Relaxed point defects in Zr2Sc2InRh (P4/mmm)

Each is one defect in a periodic cell, named by the atoms that it adds and removes. Nearby atoms may have rearranged, and its site needn't be the most stable one. Unless it was free, the lattice is the bulk crystal's, which may come from another functional.

One In vacancy (In9Rh10Sc20Zr20, net moment 3.3 μB), relaxed in r2SCAN:
59
Lattice="-4.5144 -9.0288 0 -9.0288 4.5144 0 4.5144 -4.5144 -12.1269" pbc="T T T"
Zr 0.004 -11.283 -12.111
Zr -6.771 -9.03 -12.108
Zr -2.249 -9.027 -12.122
Zr -4.512 -6.779 -12.124
Zr -6.771 -4.515 -12.121
Zr 2.253 -4.511 -12.112
Zr -4.519 -2.257 -12.106
Zr 0 -2.261 -12.123
Zr -2.295 -11.242 -10.016
Zr -2.257 -6.772 -9.996
Zr -6.729 -6.733 -10.01
Zr -6.817 -2.294 -10.011
Zr -2.218 -2.305 -10.018
In -4.53 -9.026 -9.881
In -0.004 -9.043 -9.882
In -4.511 -4.5 -9.881
In 0.014 -4.519 -9.882
Sc -6.781 -9.027 -7.684
Sc -2.263 -9.03 -7.678
Sc -9.031 -6.778 -7.681
Sc -4.517 -6.764 -7.678
Sc 0.001 -6.777 -7.676
Sc -6.773 -4.514 -7.674
Sc -2.251 -4.512 -7.677
Sc -4.514 -2.251 -7.682
Sc -0.001 -2.258 -7.677
Sc -6.767 -0.001 -7.679
Rh -4.523 -9.026 -6.079
Rh -6.773 -6.771 -6.07
Rh -2.258 -6.772 -6.062
Rh -9.032 -4.523 -6.07
Rh -4.511 -4.506 -6.072
Rh 0.008 -4.517 -6.071
Rh -6.77 -2.258 -6.068
Rh -2.255 -2.255 -6.07
Rh 2.255 -2.258 -6.069
Rh -4.515 0 -6.087
Sc -2.262 -9.031 -4.454
Sc -9.029 -6.771 -4.452
Sc -4.514 -6.775 -4.455
Sc -6.769 -4.516 -4.454
Sc -2.255 -4.514 -4.455
Sc -9.029 -2.261 -4.454
Sc -4.511 -2.256 -4.452
Sc 0.001 -2.253 -4.455
Sc -6.774 0 -4.451
Sc -2.252 0.001 -4.453
In -4.509 0.003 -2.25
In -4.514 -9.028 -2.226
In -9.033 -4.518 -2.238
In -4.51 -4.517 -2.239
In -9.031 0.004 -2.238
Zr -6.762 -6.772 -2.112
Zr -2.26 -6.776 -2.116
Zr -6.773 -2.261 -2.126
Zr -2.249 -2.255 -2.112
Zr -6.78 2.265 -2.109
Zr -4.515 -2.247 0.001
Zr -6.778 -0.003 0
